Relaxed point defects in MgP2 (P41212)

Each is one defect in a periodic cell, named by the atoms that it adds and removes. Nearby atoms may have rearranged, and its site needn't be the most stable one. Unless it was free, the lattice is the bulk crystal's, which may come from another functional.

One interstitial Mg atom (Mg33P64, charge +2), relaxed in r2SCAN:
97
Lattice="10.62 0 0 0 10.62 0 0 0 19.6365" pbc="T T T"
Mg 4.858 7.578 0.82
Mg 4.558 1.979 0.936
Mg 9.796 1.956 0.976
Mg 9.812 7.344 0.954
P 6.351 3.83 1.219
P 1.042 9.158 1.237
P 1.07 3.846 1.267
Mg 2.852 5.699 1.319
P 6.527 9.34 1.258
P 2.594 8.091 2.329
P 2.588 2.781 2.415
P 7.864 2.847 2.415
P 5.365 5.443 2.382
P 7.867 8.102 2.433
P 0.17 0.13 2.503
P 5.496 0.192 2.519
P 0.127 5.48 2.503
P 1.697 6.469 3.645
P 6.806 6.549 3.592
P 1.671 1.176 3.654
P 6.978 1.254 3.677
Mg 3.527 9.979 3.93
Mg 8.771 10.001 3.944
Mg 8.682 4.726 3.955
Mg 3.53 4.575 4.066
Mg 0.682 1.877 5.938
Mg 6.029 1.848 5.976
Mg 0.698 7.19 5.961
Mg 5.969 7.181 5.952
P 9.48 8.994 6.146
P 4.188 3.631 6.244
P 9.464 3.704 6.154
P 4.154 8.992 6.172
P 5.239 5.166 7.344
P 10.545 5.185 7.307
P 5.228 10.473 7.33
P 10.543 10.48 7.307
P 2.561 2.744 7.445
P 7.909 2.769 7.419
P 2.582 8.065 7.411
P 7.896 8.056 7.376
P 6.824 9.539 8.541
P 1.488 4.256 8.562
P 6.836 4.261 8.569
P 1.492 9.55 8.552
Mg 3.332 0.734 8.849
Mg 8.655 0.749 8.823
Mg 3.334 6.064 8.837
Mg 8.661 6.08 8.829
Mg 0.777 3.293 10.822
Mg 6.096 3.288 10.813
Mg 0.778 8.59 10.811
Mg 6.107 8.594 10.813
P 4.283 1.45 11.085
P 9.587 1.452 11.076
P 4.286 6.764 11.075
P 9.575 6.77 11.09
P 2.783 2.524 12.222
P 8.084 2.517 12.215
P 2.781 7.825 12.216
P 5.19 5.171 12.31
P 10.49 5.178 12.316
P 8.081 7.825 12.253
P 5.192 10.472 12.315
P 10.497 10.474 12.3
P 8.988 4.114 13.448
P 3.691 4.117 13.459
P 3.697 9.404 13.46
P 9.008 9.424 13.464
Mg 1.887 0.611 13.665
Mg 7.192 0.627 13.694
Mg 1.875 5.945 13.697
Mg 7.162 5.939 13.735
Mg 9.948 3.368 15.647
Mg 4.659 3.391 15.679
Mg 4.603 8.695 15.721
Mg 9.924 8.701 15.705
P 1.166 1.548 15.927
P 6.484 1.573 15.965
P 6.397 6.839 16.047
P 1.162 6.886 15.988
P 0.099 0.083 17.105
P 5.419 0.076 17.112
P 2.776 2.442 17.142
P 0.017 5.409 17.07
P 8.071 2.518 17.18
P 5.365 5.346 17.224
P 8.012 7.799 17.22
P 2.705 7.806 17.275
P 9.173 1.054 18.336
P 3.839 0.993 18.353
Mg 1.848 4.362 18.409
P 9.118 6.33 18.372
P 3.762 6.319 18.46
Mg 7.358 9.881 18.545
Mg 7.329 4.487 18.606
Mg 1.971 9.854 18.602

One interstitial Mg atom (Mg33P64, charge +1, atomic moments summing to 0.3 μB), relaxed in r2SCAN:
97
Lattice="10.62 0 0 0 10.62 0 0 0 19.6365" pbc="T T T"
Mg 4.837 7.567 0.854
Mg 9.78 1.945 1.012
Mg 4.548 2.023 0.951
Mg 9.818 7.323 0.97
P 6.347 3.832 1.237
P 1.046 9.113 1.222
P 1.023 3.807 1.252
Mg 2.894 5.603 1.343
P 6.529 9.312 1.266
P 2.61 8.073 2.319
P 2.588 2.806 2.405
P 7.859 2.847 2.439
P 5.372 5.466 2.39
P 0.154 0.079 2.481
P 5.491 0.186 2.498
P 0.113 5.443 2.485
P 7.905 8.118 2.451
P 1.653 1.158 3.618
P 1.697 6.444 3.621
P 6.876 6.556 3.613
P 6.966 1.244 3.682
Mg 3.513 9.976 3.895
Mg 8.773 10.009 3.941
Mg 3.543 4.575 4.031
Mg 8.7 4.724 3.954
Mg 0.698 1.858 5.9
Mg 0.697 7.176 5.915
Mg 5.992 7.181 5.927
Mg 6.025 1.851 5.965
P 4.191 3.647 6.239
P 9.479 3.692 6.156
P 4.161 8.992 6.158
P 9.485 8.998 6.153
P 5.249 5.174 7.348
P 10.551 5.182 7.308
P 5.227 10.473 7.33
P 10.548 10.484 7.317
P 2.562 2.746 7.432
P 7.91 2.773 7.419
P 2.578 8.061 7.388
P 7.899 8.064 7.385
P 1.504 9.545 8.549
P 6.826 9.547 8.547
P 1.5 4.26 8.561
P 6.845 4.266 8.575
Mg 3.332 0.74 8.833
Mg 8.654 0.754 8.814
Mg 3.339 6.071 8.82
Mg 8.668 6.084 8.818
Mg 0.78 3.297 10.812
Mg 6.097 3.294 10.809
Mg 0.78 8.596 10.803
Mg 6.103 8.599 10.806
P 4.278 1.458 11.082
P 9.583 1.459 11.073
P 4.277 6.772 11.075
P 9.572 6.775 11.092
P 2.779 2.528 12.226
P 8.082 2.52 12.22
P 2.776 7.832 12.222
P 5.188 5.178 12.306
P 10.49 5.179 12.312
P 8.075 7.829 12.253
P 5.192 10.479 12.31
P 10.495 10.479 12.297
P 8.988 4.119 13.45
P 3.693 4.123 13.46
P 3.699 9.413 13.46
P 9.007 9.428 13.463
Mg 1.881 0.617 13.676
Mg 7.187 0.632 13.704
Mg 1.869 5.95 13.706
Mg 7.159 5.943 13.743
Mg 4.656 3.404 15.695
Mg 9.945 3.378 15.663
Mg 4.606 8.704 15.73
Mg 9.92 8.71 15.717
P 1.158 1.552 15.931
P 6.477 1.579 15.968
P 6.392 6.842 16.043
P 1.153 6.895 15.984
P 0.092 0.091 17.116
P 5.417 0.083 17.124
P 2.77 2.454 17.143
P 0.022 5.412 17.076
P 8.066 2.52 17.185
P 5.359 5.356 17.234
P 8.009 7.804 17.215
P 2.709 7.815 17.258
P 9.162 1.059 18.35
P 3.833 1.008 18.358
Mg 1.844 4.361 18.448
P 9.111 6.333 18.368
P 3.747 6.327 18.462
Mg 7.32 4.487 18.636
Mg 1.974 9.852 18.617
Mg 7.353 9.875 18.572

One interstitial P atom (Mg32P65, charge -3), relaxed in r2SCAN:
97
Lattice="10.62 0 0 0 10.62 0 0 0 19.6365" pbc="T T T"
P 4.505 4.521 0.041
Mg 4.684 2.175 0.897
Mg 4.589 6.908 0.92
Mg 9.828 7.192 0.972
Mg 9.804 1.938 1.078
P 1.005 3.736 1.241
P 1.132 8.964 1.223
P 6.331 8.964 1.281
P 6.811 3.657 1.578
P 2.546 2.649 2.336
P 5.453 0.084 2.394
P 2.646 7.916 2.386
P 7.911 8.027 2.436
P 0.175 10.565 2.426
P 0.147 5.337 2.505
P 5.734 5.309 2.678
P 8.126 2.504 2.888
P 1.626 1.07 3.595
P 1.68 6.366 3.647
Mg 3.56 4.55 3.717
P 6.911 0.902 3.793
P 7.15 6.5 3.838
Mg 3.49 9.898 3.794
Mg 8.832 9.859 3.896
Mg 8.844 4.633 3.993
Mg 0.673 1.837 5.824
Mg 5.981 1.856 5.914
Mg 0.704 7.116 5.883
Mg 5.999 7.203 5.93
P 4.157 3.698 6.12
P 9.525 3.701 6.242
P 4.167 9.037 6.166
P 9.494 8.956 6.197
P 2.559 2.763 7.347
P 5.208 5.179 7.305
P 10.53 10.488 7.321
P 7.881 2.779 7.406
P 10.56 5.19 7.417
P 2.571 8.089 7.387
P 7.875 8.088 7.439
P 5.203 10.51 7.374
P 1.556 4.237 8.587
P 6.795 4.267 8.558
P 1.503 9.575 8.558
P 6.82 9.592 8.583
Mg 3.303 0.807 8.811
Mg 8.646 0.793 8.816
Mg 3.343 6.095 8.809
Mg 8.628 6.089 8.832
Mg 0.791 3.316 10.83
Mg 6.079 3.352 10.826
Mg 6.077 8.641 10.814
Mg 0.774 8.653 10.821
P 9.563 1.511 11.082
P 4.221 1.565 11.058
P 4.252 6.809 11.081
P 9.572 6.826 11.069
P 8.075 2.576 12.25
P 2.76 7.887 12.235
P 8.07 7.881 12.216
P 5.171 10.57 12.231
P 2.745 2.568 12.294
P 5.162 5.217 12.33
P 10.487 5.208 12.278
P 10.472 10.536 12.321
P 3.683 9.529 13.403
P 3.681 4.168 13.517
P 9.017 4.164 13.484
P 8.944 9.502 13.453
Mg 1.835 5.991 13.733
Mg 7.185 5.997 13.714
Mg 1.82 0.679 13.818
Mg 7.105 0.711 13.754
Mg 4.623 8.835 15.645
P 6.479 7.123 15.818
Mg 9.847 8.83 15.755
Mg 4.546 3.548 15.899
Mg 9.883 3.487 15.857
P 0.9 6.916 15.864
P 6.367 1.675 15.995
P 1.064 1.625 16.053
P 2.509 8.118 16.774
P 5.292 5.713 16.977
P 5.337 0.138 17.132
P 10.562 0.174 17.225
P 8.013 7.896 17.209
P 2.655 2.544 17.302
P 7.905 2.64 17.271
P 0.079 5.448 17.252
P 3.65 6.793 18.086
P 3.745 1.006 18.399
P 8.958 1.124 18.43
P 8.96 6.324 18.368
Mg 1.94 9.809 18.573
Mg 6.885 4.583 18.744
Mg 7.189 9.818 18.67
Mg 2.175 4.671 18.75

One interstitial P atom (Mg32P65, charge -2, atomic moments summing to 0.4 μB), loosely relaxed in r2SCAN:
97
Lattice="10.62 0 0 0 10.62 0 0 0 19.6365" pbc="T T T"
P 4.536 4.536 0.009
Mg 4.572 2.136 0.892
Mg 4.602 6.938 0.976
Mg 9.808 7.221 0.974
Mg 9.8 1.926 1.056
P 1.084 9.013 1.241
P 0.986 3.738 1.265
P 6.33 8.992 1.289
P 6.644 3.839 1.524
P 5.424 0.102 2.39
P 2.528 2.689 2.384
P 2.606 7.938 2.365
P 0.119 5.356 2.495
P 7.91 8.074 2.45
P 0.156 10.611 2.471
P 8.005 2.591 2.714
P 5.68 5.4 2.781
P 1.629 1.09 3.626
P 1.641 6.399 3.635
P 6.888 1.002 3.728
Mg 3.504 4.587 3.812
Mg 3.475 9.891 3.803
P 7.155 6.542 3.864
Mg 8.793 9.92 3.921
Mg 8.819 4.615 3.973
Mg 0.685 1.833 5.867
Mg 5.964 1.86 5.905
Mg 0.677 7.14 5.879
Mg 6 7.201 5.977
P 4.144 3.698 6.157
P 9.502 3.672 6.216
P 4.156 9.016 6.155
P 9.468 8.977 6.205
P 5.205 5.175 7.333
P 5.194 10.501 7.344
P 10.524 10.488 7.337
P 2.555 2.766 7.387
P 7.869 2.758 7.401
P 10.538 5.179 7.366
P 2.559 8.079 7.382
P 7.874 8.099 7.47
P 1.518 4.253 8.58
P 6.803 4.251 8.56
P 1.504 9.566 8.557
P 6.794 9.604 8.587
Mg 3.312 0.789 8.819
Mg 8.637 0.787 8.83
Mg 3.325 6.093 8.819
Mg 8.634 6.075 8.827
Mg 0.782 3.318 10.827
Mg 6.086 3.332 10.826
Mg 0.779 8.643 10.817
Mg 6.068 8.64 10.819
P 4.246 1.525 11.066
P 9.559 1.51 11.09
P 4.244 6.809 11.087
P 9.597 6.799 11.06
P 2.75 7.875 12.245
P 8.091 7.878 12.176
P 2.759 2.562 12.258
P 8.071 2.566 12.265
P 5.169 5.212 12.313
P 10.495 5.2 12.303
P 5.172 10.545 12.279
P 10.481 10.531 12.311
P 3.666 9.508 13.429
P 8.971 9.472 13.441
P 3.691 4.15 13.488
P 9.011 4.161 13.492
Mg 1.854 5.97 13.742
Mg 7.195 6.004 13.67
Mg 1.827 0.692 13.779
Mg 7.134 0.683 13.767
Mg 4.61 8.824 15.672
Mg 9.911 8.799 15.726
Mg 4.581 3.508 15.833
Mg 9.884 3.481 15.844
P 6.534 7.156 15.784
P 0.994 6.893 15.92
P 1.084 1.636 16.021
P 6.393 1.646 16.011
P 5.392 5.682 16.868
P 2.586 8.01 16.931
P 5.351 0.125 17.15
P 10.605 0.162 17.176
P 8.065 7.914 17.197
P 2.685 2.531 17.262
P 7.931 2.61 17.282
P 0.098 5.428 17.258
P 3.829 6.646 18.123
P 3.733 0.989 18.383
P 9.007 1.089 18.407
P 8.988 6.335 18.357
Mg 1.921 9.804 18.591
Mg 6.935 4.608 18.67
Mg 7.215 9.813 18.673
Mg 2.135 4.576 18.755
